Relaxed structures from a DFT study of Ru substituting for Ir at the Σ5 (310)[001] symmetric tilt grain boundary in CsCl-type IrAl

They can include metastable forms and reference structures, such as a clean host or a free molecule. Learned potentials proposed many of the starting structures, and made any amorphous part.

A periodic cell (Al78Ir77Ru), relaxed in r2SCAN with the first 24 atoms held:
156
Lattice="8.9808 0 0 0 9.4666 0 0 0 25.6128" pbc="T T T"
Al 1.497 4.186 0
Al 4.49 4.186 0
Al 7.484 4.186 0
Ir 0 9.082 0
Ir 2.994 9.082 0
Ir 5.987 9.082 0
Al 1.497 1.358 1.299
Al 4.49 1.358 1.299
Al 7.484 1.358 1.299
Ir 0 6.044 1.29
Ir 2.994 6.044 1.29
Ir 5.987 6.044 1.29
Al 1.497 7.976 1.957
Al 4.49 7.976 1.957
Al 7.484 7.976 1.957
Al 1.497 7.976 23.656
Al 4.49 7.976 23.656
Al 7.484 7.976 23.656
Al 1.497 1.358 24.313
Al 4.49 1.358 24.313
Al 7.484 1.358 24.313
Ir 0 6.044 24.323
Ir 2.994 6.044 24.323
Ir 5.987 6.044 24.323
Ir 0.001 3.263 2.092
Ir 2.995 3.263 2.094
Ir 5.988 3.263 2.094
Ir 0 0.396 3.081
Ir 2.994 0.395 3.083
Ir 5.987 0.395 3.083
Al 1.497 5.182 3.087
Al 4.491 5.181 3.088
Al 7.484 5.182 3.087
Al 1.498 2.361 4
Al 4.491 2.36 4.003
Al 7.485 2.361 4
Ir 0 7.093 4.047
Ir 2.995 7.093 4.05
Ir 5.987 7.093 4.05
Ir 0.001 4.247 4.993
Ir 2.994 4.246 4.996
Ir 5.988 4.246 4.996
Al 1.496 8.959 4.989
Al 4.491 8.96 4.99
Al 7.486 8.959 4.989
Ir 0 1.414 5.901
Ir 2.991 1.409 5.908
Ir 5.99 1.409 5.907
Al 1.496 6.165 5.92
Al 4.491 6.163 5.922
Al 7.486 6.165 5.919
Al 1.496 3.311 6.892
Al 4.491 3.312 6.892
Al 7.486 3.311 6.892
Ir 0.001 8.06 6.899
Ir 2.996 8.059 6.904
Ir 5.987 8.059 6.904
Al 1.481 0.5 7.845
Al 4.492 0.507 7.825
Al 7.502 0.5 7.845
Ir 0.001 5.229 7.809
Ir 2.992 5.229 7.816
Ir 5.991 5.229 7.816
Ir 0.001 2.387 8.751
Ir 2.996 2.376 8.752
Ir 5.987 2.376 8.752
Al 1.481 7.124 8.822
Al 4.491 7.107 8.814
Al 7.502 7.124 8.822
Al 1.494 4.283 9.72
Al 4.492 4.282 9.722
Al 7.489 4.283 9.72
Ru 0.001 9.067 9.735
Ir 3.002 9.066 9.726
Ir 5.981 9.067 9.726
Ir 0.001 6.181 10.724
Ir 2.996 6.192 10.718
Ir 5.987 6.192 10.718
Al 1.488 1.47 10.823
Al 4.492 1.48 10.838
Al 7.495 1.47 10.823
Ir 0.001 3.406 11.52
Ir 2.991 3.405 11.514
Ir 5.992 3.405 11.514
Al 1.483 8.111 11.486
Al 4.492 8.105 11.504
Al 7.502 8.111 11.486
Ir 0.003 0.382 12.796
Ir 2.999 0.39 12.803
Ir 5.988 0.39 12.803
Al 1.498 5.267 12.799
Al 4.493 5.266 12.797
Al 7.488 5.267 12.799
Ir 0.001 3.419 14.096
Ir 2.995 3.422 14.093
Ir 5.988 3.422 14.093
Al 1.499 8.11 14.093
Al 4.491 8.111 14.1
Al 7.484 8.11 14.093
Al 1.499 1.488 14.755
Al 4.492 1.488 14.757
Al 7.484 1.488 14.755
Ir 0 6.206 14.892
Ir 2.994 6.205 14.893
Ir 5.987 6.205 14.893
Al 1.498 4.289 15.889
Al 4.491 4.289 15.889
Al 7.485 4.289 15.889
Ir 0.001 9.076 15.878
Ir 2.994 9.073 15.883
Ir 5.989 9.073 15.883
Al 1.497 7.106 16.795
Al 4.491 7.105 16.796
Al 7.485 7.106 16.795
Ir 0.001 2.378 16.855
Ir 2.994 2.376 16.853
Ir 5.988 2.376 16.853
Al 1.497 0.51 17.787
Al 4.491 0.51 17.787
Al 7.486 0.51 17.787
Ir 0.001 5.224 17.798
Ir 2.995 5.224 17.798
Ir 5.989 5.224 17.798
Al 1.497 3.308 18.721
Al 4.491 3.308 18.72
Al 7.485 3.308 18.721
Ir 0.001 8.058 18.702
Ir 2.994 8.058 18.704
Ir 5.988 8.058 18.704
Ir 0 1.409 19.708
Ir 2.994 1.409 19.707
Ir 5.988 1.409 19.707
Al 1.497 6.159 19.692
Al 4.491 6.159 19.693
Al 7.484 6.159 19.692
Ir 0 4.243 20.616
Ir 2.993 4.243 20.617
Ir 5.987 4.243 20.617
Al 1.497 8.957 20.624
Al 4.491 8.957 20.624
Al 7.484 8.957 20.624
Al 1.497 2.361 21.615
Al 4.491 2.361 21.615
Al 7.484 2.361 21.615
Ir 0 7.091 21.559
Ir 2.994 7.09 21.56
Ir 5.987 7.09 21.56
Ir 0 0.393 22.529
Ir 2.994 0.393 22.529
Ir 5.987 0.393 22.529
Al 1.497 5.179 22.526
Al 4.491 5.179 22.526
Al 7.484 5.179 22.526
Ir 0.001 3.261 23.52
Ir 2.994 3.261 23.52
Ir 5.988 3.261 23.52

A periodic cell (Al78Ir77Ru), relaxed in r2SCAN with the first 24 atoms held:
156
Lattice="8.9808 0 0 0 9.4666 0 0 0 25.6128" pbc="T T T"
Al 1.497 4.186 0
Al 4.49 4.186 0
Al 7.484 4.186 0
Ir 0 9.082 0
Ir 2.994 9.082 0
Ir 5.987 9.082 0
Al 1.497 1.358 1.299
Al 4.49 1.358 1.299
Al 7.484 1.358 1.299
Ir 0 6.044 1.29
Ir 2.994 6.044 1.29
Ir 5.987 6.044 1.29
Al 1.497 7.976 1.957
Al 4.49 7.976 1.957
Al 7.484 7.976 1.957
Al 1.497 7.976 23.656
Al 4.49 7.976 23.656
Al 7.484 7.976 23.656
Al 1.497 1.358 24.313
Al 4.49 1.358 24.313
Al 7.484 1.358 24.313
Ir 0 6.044 24.323
Ir 2.994 6.044 24.323
Ir 5.987 6.044 24.323
Ir 0.001 3.263 2.092
Ir 2.995 3.263 2.093
Ir 5.988 3.263 2.093
Ir 0.001 0.394 3.082
Ir 2.994 0.395 3.083
Ir 5.987 0.395 3.083
Al 1.497 5.18 3.087
Al 4.491 5.18 3.088
Al 7.484 5.18 3.087
Al 1.497 2.361 3.998
Al 4.491 2.361 3.999
Al 7.485 2.361 3.998
Ir 0 7.092 4.053
Ir 2.994 7.091 4.052
Ir 5.987 7.091 4.052
Ir 0 4.244 4.995
Ir 2.994 4.244 4.997
Ir 5.987 4.244 4.997
Al 1.497 8.958 4.988
Al 4.491 8.958 4.989
Al 7.485 8.958 4.988
Ir 0 1.41 5.903
Ir 2.994 1.41 5.905
Ir 5.988 1.41 5.905
Al 1.497 6.161 5.92
Al 4.491 6.16 5.921
Al 7.485 6.161 5.92
Al 1.498 3.308 6.893
Al 4.491 3.308 6.896
Al 7.485 3.308 6.893
Ir 0.001 8.06 6.91
Ir 2.995 8.058 6.908
Ir 5.988 8.058 6.908
Al 1.495 0.511 7.827
Al 4.491 0.51 7.826
Al 7.487 0.511 7.827
Ir 0.001 5.225 7.813
Ir 2.994 5.224 7.816
Ir 5.988 5.224 7.816
Ir 0.001 2.381 8.756
Ir 2.994 2.375 8.762
Ir 5.989 2.375 8.762
Al 1.495 7.108 8.818
Al 4.491 7.105 8.818
Al 7.487 7.108 8.818
Al 1.496 4.287 9.725
Al 4.491 4.29 9.726
Al 7.486 4.287 9.725
Ir 0.001 9.074 9.733
Ir 2.996 9.069 9.725
Ir 5.987 9.069 9.725
Ir 0.001 6.196 10.716
Ir 2.991 6.207 10.723
Ir 5.991 6.207 10.723
Al 1.496 1.48 10.866
Al 4.492 1.488 10.854
Al 7.487 1.48 10.866
Ir 0.001 3.413 11.518
Ir 2.995 3.423 11.519
Ir 5.988 3.423 11.519
Al 1.49 8.121 11.52
Al 4.492 8.117 11.511
Al 7.494 8.121 11.52
Ru 0.002 0.38 12.806
Ir 3.012 0.405 12.806
Ir 5.973 0.405 12.806
Al 1.492 5.269 12.807
Al 4.492 5.276 12.807
Al 7.493 5.269 12.807
Ir 0.001 3.417 14.097
Ir 2.995 3.427 14.096
Ir 5.988 3.427 14.096
Al 1.49 8.123 14.095
Al 4.492 8.119 14.103
Al 7.493 8.123 14.095
Al 1.496 1.482 14.745
Al 7.487 1.482 14.745
Al 4.492 1.49 14.757
Ir 0 6.2 14.898
Ir 2.991 6.211 14.891
Ir 5.991 6.211 14.891
Al 1.496 4.291 15.89
Al 4.491 4.294 15.889
Al 7.487 4.291 15.89
Ir 0.001 9.078 15.881
Ir 2.996 9.074 15.889
Ir 5.987 9.074 15.889
Al 1.495 7.11 16.795
Al 4.491 7.107 16.796
Al 7.487 7.11 16.796
Ir 0.001 2.384 16.858
Ir 2.994 2.378 16.852
Ir 5.989 2.378 16.852
Al 1.495 0.513 17.786
Al 4.491 0.513 17.788
Al 7.487 0.513 17.786
Ir 0.001 5.228 17.801
Ir 2.994 5.227 17.798
Ir 5.989 5.227 17.798
Al 1.498 3.311 18.72
Al 4.491 3.31 18.718
Al 7.485 3.311 18.72
Ir 0.001 8.062 18.703
Ir 2.994 8.06 18.705
Ir 5.988 8.06 18.705
Ir 0.001 1.411 19.71
Ir 2.994 1.411 19.708
Ir 5.988 1.411 19.708
Al 1.497 6.161 19.693
Al 4.491 6.161 19.692
Al 7.485 6.161 19.693
Ir 0 4.244 20.617
Ir 2.994 4.245 20.616
Ir 5.987 4.245 20.616
Al 1.497 8.959 20.624
Al 4.491 8.959 20.624
Al 7.485 8.959 20.624
Al 1.497 2.362 21.615
Al 4.491 2.362 21.614
Al 7.484 2.362 21.615
Ir 0 7.092 21.56
Ir 2.994 7.092 21.561
Ir 5.987 7.092 21.561
Ir 0 0.393 22.53
Ir 2.994 0.393 22.529
Ir 5.987 0.393 22.529
Al 1.497 5.18 22.525
Al 4.491 5.18 22.525
Al 7.484 5.18 22.525
Ir 0.001 3.262 23.521
Ir 2.994 3.262 23.52
Ir 5.987 3.262 23.52

A periodic cell (Al78Ir77Ru), relaxed in r2SCAN with the first 24 atoms held:
156
Lattice="8.9808 0 0 0 9.4666 0 0 0 25.6128" pbc="T T T"
Al 1.497 4.186 0
Al 4.49 4.186 0
Al 7.484 4.186 0
Ir 0 9.082 0
Ir 2.994 9.082 0
Ir 5.987 9.082 0
Al 1.497 1.358 1.299
Al 4.49 1.358 1.299
Al 7.484 1.358 1.299
Ir 0 6.044 1.29
Ir 2.994 6.044 1.29
Ir 5.987 6.044 1.29
Al 1.497 7.976 1.957
Al 4.49 7.976 1.957
Al 7.484 7.976 1.957
Al 1.497 7.976 23.656
Al 4.49 7.976 23.656
Al 7.484 7.976 23.656
Al 1.497 1.358 24.313
Al 4.49 1.358 24.313
Al 7.484 1.358 24.313
Ir 0 6.044 24.323
Ir 2.994 6.044 24.323
Ir 5.987 6.044 24.323
Ir 0.001 3.263 2.094
Ir 2.995 3.263 2.092
Ir 5.987 3.263 2.092
Ir 0.001 0.395 3.082
Ir 2.994 0.395 3.083
Ir 5.987 0.395 3.083
Al 1.497 5.181 3.088
Al 4.491 5.181 3.088
Al 7.484 5.181 3.088
Al 1.498 2.363 3.998
Al 4.491 2.362 3.998
Al 7.485 2.362 3.998
Ir 0.001 7.093 4.05
Ir 2.994 7.093 4.053
Ir 5.988 7.093 4.053
Ir 0.001 4.247 4.996
Ir 2.994 4.245 4.994
Ir 5.988 4.245 4.994
Al 1.497 8.959 4.989
Al 4.491 8.958 4.992
Al 7.485 8.959 4.989
Ir 0.001 1.413 5.901
Ir 2.994 1.412 5.904
Ir 5.988 1.412 5.904
Al 1.496 6.162 5.923
Al 4.491 6.162 5.922
Al 7.486 6.162 5.922
Al 1.496 3.313 6.894
Al 4.491 3.311 6.892
Al 7.487 3.313 6.894
Ir 0.001 8.062 6.904
Ir 2.993 8.059 6.912
Ir 5.991 8.059 6.912
Al 1.496 0.513 7.825
Al 4.492 0.514 7.825
Al 7.487 0.513 7.825
Ir 0.001 5.228 7.815
Ir 2.995 5.224 7.81
Ir 5.988 5.224 7.81
Ir 0.001 2.38 8.756
Ir 2.993 2.381 8.757
Ir 5.99 2.381 8.757
Al 1.486 7.1 8.831
Al 4.491 7.104 8.814
Al 7.497 7.1 8.831
Al 1.487 4.302 9.736
Al 4.492 4.289 9.721
Al 7.497 4.302 9.736
Ir 0.001 9.08 9.725
Ir 2.997 9.075 9.728
Ir 5.987 9.075 9.728
Ru 0.001 6.194 10.717
Ir 3.006 6.198 10.713
Ir 5.978 6.197 10.712
Al 1.497 1.486 10.842
Al 4.492 1.488 10.844
Al 7.487 1.486 10.842
Ir 0.002 3.404 11.529
Ir 2.996 3.414 11.516
Ir 5.987 3.414 11.516
Al 1.487 8.089 11.495
Al 4.493 8.103 11.504
Al 7.498 8.089 11.495
Ir 0.003 0.392 12.807
Ir 2.995 0.384 12.798
Ir 5.991 0.384 12.797
Al 1.5 5.285 12.783
Al 4.493 5.278 12.797
Al 7.485 5.285 12.783
Ir 0.001 3.427 14.093
Ir 2.994 3.425 14.092
Ir 5.988 3.425 14.092
Al 1.5 8.107 14.094
Al 4.491 8.108 14.1
Al 7.481 8.107 14.094
Al 1.496 1.491 14.754
Al 4.492 1.491 14.753
Al 7.487 1.491 14.754
Ir 0 6.205 14.892
Ir 2.994 6.204 14.896
Ir 5.987 6.204 14.896
Al 1.498 4.29 15.889
Al 4.491 4.288 15.89
Al 7.484 4.29 15.889
Ir 0.001 9.072 15.878
Ir 2.994 9.075 15.881
Ir 5.988 9.075 15.882
Al 1.496 7.106 16.795
Al 4.491 7.106 16.797
Al 7.486 7.106 16.795
Ir 0.001 2.377 16.854
Ir 2.994 2.377 16.852
Ir 5.988 2.377 16.852
Al 1.496 0.509 17.785
Al 4.491 0.51 17.787
Al 7.486 0.509 17.786
Ir 0.001 5.223 17.799
Ir 2.994 5.224 17.798
Ir 5.988 5.224 17.798
Al 1.497 3.308 18.72
Al 4.491 3.308 18.72
Al 7.484 3.308 18.72
Ir 0 8.057 18.703
Ir 2.994 8.058 18.704
Ir 5.988 8.058 18.704
Ir 0 1.409 19.707
Ir 2.994 1.409 19.706
Ir 5.988 1.409 19.707
Al 1.497 6.159 19.693
Al 4.491 6.159 19.693
Al 7.485 6.159 19.693
Ir 0 4.243 20.617
Ir 2.993 4.243 20.617
Ir 5.987 4.243 20.616
Al 1.497 8.957 20.624
Al 4.49 8.957 20.624
Al 7.484 8.957 20.624
Al 1.497 2.361 21.615
Al 4.491 2.36 21.614
Al 7.484 2.361 21.615
Ir 0 7.09 21.56
Ir 2.994 7.09 21.56
Ir 5.987 7.09 21.56
Ir 0 0.393 22.529
Ir 2.994 0.393 22.528
Ir 5.987 0.393 22.529
Al 1.497 5.179 22.526
Al 4.491 5.179 22.526
Al 7.484 5.179 22.526
Ir 0.001 3.261 23.52
Ir 2.995 3.261 23.519
Ir 5.988 3.261 23.519

A periodic cell (Al78Ir77Ru), relaxed in r2SCAN with the first 24 atoms held:
156
Lattice="8.9808 0 0 0 9.4666 0 0 0 25.6128" pbc="T T T"
Al 1.497 4.186 0
Al 4.49 4.186 0
Al 7.484 4.186 0
Ir 0 9.082 0
Ir 2.994 9.082 0
Ir 5.987 9.082 0
Al 1.497 1.358 1.299
Al 4.49 1.358 1.299
Al 7.484 1.358 1.299
Ir 0 6.044 1.29
Ir 2.994 6.044 1.29
Ir 5.987 6.044 1.29
Al 1.497 7.976 1.957
Al 4.49 7.976 1.957
Al 7.484 7.976 1.957
Al 1.497 7.976 23.656
Al 4.49 7.976 23.656
Al 7.484 7.976 23.656
Al 1.497 1.358 24.313
Al 4.49 1.358 24.313
Al 7.484 1.358 24.313
Ir 0 6.044 24.323
Ir 2.994 6.044 24.323
Ir 5.987 6.044 24.323
Ir 0.001 3.263 2.092
Ir 2.995 3.263 2.092
Ir 5.988 3.263 2.092
Ir 0.001 0.393 3.08
Ir 2.994 0.394 3.082
Ir 5.987 0.394 3.082
Al 1.497 5.18 3.087
Al 4.491 5.18 3.088
Al 7.484 5.18 3.087
Al 1.498 2.362 3.996
Al 4.491 2.362 3.997
Al 7.485 2.362 3.996
Ir 0 7.091 4.051
Ir 2.994 7.091 4.052
Ir 5.987 7.091 4.052
Ir 0 4.244 4.995
Ir 2.994 4.245 4.996
Ir 5.988 4.245 4.996
Al 1.497 8.958 4.985
Al 4.491 8.958 4.987
Al 7.485 8.958 4.985
Ir 0 1.41 5.897
Ir 2.994 1.411 5.902
Ir 5.988 1.411 5.902
Al 1.497 6.16 5.921
Al 4.491 6.159 5.924
Al 7.485 6.16 5.921
Al 1.496 3.309 6.894
Al 4.491 3.31 6.892
Al 7.487 3.309 6.894
Ir 0.001 8.059 6.904
Ir 2.994 8.06 6.907
Ir 5.988 8.06 6.907
Al 1.497 0.513 7.821
Al 4.491 0.513 7.823
Al 7.486 0.513 7.821
Ir 0.001 5.224 7.814
Ir 2.991 5.223 7.818
Ir 5.991 5.223 7.818
Ir 0.001 2.373 8.756
Ir 2.995 2.378 8.756
Ir 5.987 2.378 8.756
Al 1.496 7.107 8.813
Al 4.491 7.109 8.811
Al 7.486 7.107 8.813
Al 1.481 4.278 9.744
Al 4.491 4.288 9.72
Al 7.502 4.278 9.744
Ir 0.001 9.072 9.722
Ir 2.994 9.078 9.727
Ir 5.989 9.078 9.727
Ir 0 6.205 10.71
Ir 2.998 6.207 10.713
Ir 5.984 6.207 10.713
Al 1.484 1.508 10.847
Al 4.492 1.496 10.847
Al 7.499 1.509 10.848
Ir 2.999 3.427 11.517
Ir 5.983 3.427 11.517
Al 1.497 8.114 11.504
Al 4.492 8.115 11.505
Al 7.487 8.113 11.504
Ru 0.001 3.432 11.56
Ir 0.002 0.382 12.807
Ir 2.996 0.399 12.806
Ir 5.989 0.399 12.806
Al 1.496 5.283 12.791
Al 4.492 5.276 12.801
Al 7.488 5.283 12.791
Ir 0.001 3.443 14.088
Ir 2.993 3.423 14.091
Ir 5.989 3.423 14.091
Al 1.5 8.11 14.103
Al 4.492 8.115 14.103
Al 7.483 8.11 14.103
Al 1.487 1.496 14.756
Al 4.492 1.494 14.762
Al 7.496 1.496 14.757
Ir 0 6.204 14.904
Ir 2.994 6.205 14.893
Ir 5.987 6.205 14.893
Al 1.499 4.288 15.892
Al 4.491 4.288 15.889
Al 7.483 4.288 15.892
Ir 0.001 9.073 15.885
Ir 2.994 9.076 15.885
Ir 5.989 9.076 15.885
Al 1.498 7.107 16.8
Al 4.491 7.107 16.797
Al 7.484 7.106 16.8
Ir 0.001 2.376 16.86
Ir 2.994 2.377 16.854
Ir 5.989 2.377 16.854
Al 1.497 0.51 17.79
Al 4.491 0.511 17.789
Al 7.486 0.51 17.79
Ir 0.001 5.224 17.799
Ir 2.995 5.225 17.799
Ir 5.988 5.225 17.799
Al 1.498 3.309 18.723
Al 4.491 3.309 18.721
Al 7.484 3.309 18.723
Ir 0.001 8.058 18.706
Ir 2.994 8.059 18.706
Ir 5.987 8.059 18.706
Ir 0 1.409 19.712
Ir 2.994 1.41 19.708
Ir 5.988 1.41 19.709
Al 1.497 6.159 19.694
Al 4.491 6.159 19.694
Al 7.485 6.159 19.694
Ir 0 4.244 20.617
Ir 2.994 4.244 20.617
Ir 5.987 4.244 20.617
Al 1.497 8.957 20.626
Al 4.491 8.958 20.625
Al 7.484 8.957 20.626
Al 1.497 2.361 21.616
Al 4.491 2.361 21.615
Al 7.484 2.361 21.616
Ir 0 7.09 21.561
Ir 2.994 7.091 21.561
Ir 5.987 7.091 21.561
Ir 0 0.392 22.531
Ir 2.994 0.393 22.529
Ir 5.987 0.393 22.53
Al 1.497 5.179 22.527
Al 4.491 5.179 22.526
Al 7.484 5.179 22.527
Ir 0.001 3.261 23.52
Ir 2.994 3.261 23.52
Ir 5.987 3.261 23.52

A slab (Al78Ir77Ru), relaxed in r2SCAN with the first 24 atoms held:
156
Lattice="8.9808 0 0 0 9.4666 0 0 0 38.58" pbc="T T F"
Al 1.499 7.913 16.852
Al 4.492 7.913 16.852
Al 7.486 7.913 16.852
Al 1.499 1.309 17.515
Al 4.492 1.309 17.515
Al 7.486 1.309 17.515
Ir 0.002 5.98 17.542
Ir 2.995 5.98 17.542
Ir 5.989 5.98 17.542
Al 1.499 4.112 18.808
Al 4.492 4.112 18.808
Al 7.486 4.112 18.808
Ir 0.002 9.014 18.815
Ir 2.995 9.014 18.815
Ir 5.989 9.014 18.815
Al 1.499 1.297 20.113
Al 4.492 1.297 20.113
Al 7.486 1.297 20.113
Ir 0.002 5.979 20.097
Ir 2.995 5.979 20.097
Ir 5.989 5.979 20.097
Al 1.499 7.908 20.777
Al 4.492 7.908 20.777
Al 7.486 7.908 20.777
Al 1.501 5.066 6.491
Al 4.495 5.066 6.49
Al 7.488 5.066 6.491
Ir 0.005 3.242 7.345
Ir 2.999 3.242 7.345
Ir 5.993 3.242 7.345
Al 1.5 1.298 8.037
Al 4.494 1.298 8.037
Al 7.488 1.298 8.037
Ir 0.003 6.148 8.191
Ir 2.997 6.148 8.191
Ir 5.991 6.148 8.191
Al 1.5 4.261 9.109
Al 4.494 4.261 9.109
Al 7.488 4.261 9.109
Ir 0.002 8.996 9.114
Ir 2.995 8.996 9.114
Ir 5.989 8.996 9.114
Al 1.5 7.114 9.977
Al 4.493 7.114 9.977
Al 7.487 7.114 9.977
Ir 0.003 2.337 10.098
Ir 2.997 2.337 10.098
Ir 5.991 2.337 10.098
Al 1.5 0.415 10.931
Al 4.493 0.415 10.931
Al 7.487 0.415 10.931
Ir 0.003 5.188 11.027
Ir 2.997 5.188 11.027
Ir 5.99 5.188 11.027
Al 1.5 3.264 11.929
Al 4.493 3.264 11.929
Al 7.487 3.264 11.929
Ir 0.003 7.991 11.964
Ir 2.996 7.991 11.964
Ir 5.99 7.991 11.964
Ir 0.002 1.347 12.907
Ir 2.996 1.347 12.907
Ir 5.99 1.347 12.907
Al 1.499 6.109 12.904
Al 4.493 6.109 12.904
Al 7.487 6.109 12.904
Ir 0.003 4.192 13.833
Ir 2.996 4.192 13.833
Ir 5.99 4.192 13.834
Al 1.499 8.907 13.83
Al 4.493 8.907 13.83
Al 7.486 8.907 13.83
Al 1.499 2.3 14.8
Al 4.493 2.3 14.8
Al 7.486 2.3 14.8
Ir 0.002 7.037 14.794
Ir 2.996 7.036 14.795
Ir 5.989 7.036 14.795
Ir 0.002 0.339 15.743
Ir 2.996 0.339 15.743
Ir 5.989 0.339 15.744
Al 1.499 5.125 15.733
Al 4.493 5.125 15.733
Al 7.486 5.125 15.733
Ir 0.003 3.208 16.715
Ir 2.996 3.209 16.715
Ir 5.99 3.208 16.715
Ir 0.002 3.204 20.904
Ir 2.996 3.204 20.906
Ir 5.989 3.204 20.906
Ir 0.002 0.334 21.889
Ir 2.996 0.332 21.89
Ir 5.989 0.332 21.89
Al 1.499 5.122 21.897
Al 4.492 5.122 21.897
Al 7.486 5.122 21.896
Al 1.499 2.297 22.812
Al 4.492 2.295 22.815
Al 7.486 2.297 22.812
Ir 0.002 7.032 22.845
Ir 2.997 7.032 22.85
Ir 5.988 7.032 22.85
Ir 0.002 4.185 23.787
Ir 2.995 4.185 23.79
Ir 5.989 4.185 23.79
Al 1.497 8.89 23.809
Al 4.493 8.892 23.81
Al 7.487 8.89 23.809
Ir 2.993 1.346 24.711
Ir 5.992 1.346 24.711
Ir 0.002 1.35 24.704
Al 1.498 6.103 24.731
Al 4.493 6.102 24.735
Al 7.487 6.103 24.731
Al 1.498 3.262 25.684
Al 4.493 3.263 25.685
Al 7.487 3.262 25.684
Ir 0.002 7.98 25.692
Ir 2.997 7.982 25.7
Ir 5.988 7.982 25.7
Al 4.493 0.42 26.648
Ir 0.002 5.156 26.597
Ir 2.994 5.156 26.603
Ir 5.992 5.156 26.603
Al 1.482 0.41 26.668
Al 7.504 0.41 26.668
Ir 0.003 2.345 27.532
Ir 2.997 2.337 27.532
Ir 5.989 2.337 27.532
Al 4.493 7.04 27.658
Al 1.48 7.057 27.667
Al 7.505 7.057 27.667
Ru 0.002 8.967 28.502
Ir 3.002 8.962 28.492
Ir 5.984 8.962 28.492
Al 1.497 4.277 28.578
Al 4.493 4.281 28.579
Al 7.489 4.277 28.578
Al 1.484 1.395 29.463
Al 4.493 1.409 29.462
Al 7.502 1.395 29.462
Ir 0.002 6.137 29.477
Ir 2.994 6.151 29.467
Ir 5.99 6.15 29.467
Ir 0.003 3.3 30.362
Ir 2.995 3.299 30.353
Ir 5.992 3.299 30.353
Al 1.484 7.941 30.505
Al 4.493 7.923 30.535
Al 7.502 7.941 30.505
Ir 2.999 0.405 31.241
Ir 5.987 0.405 31.24
Ir 0.003 0.406 31.269
Al 1.508 2.24 32.075
Al 4.493 2.237 32.073
Al 7.479 2.24 32.075
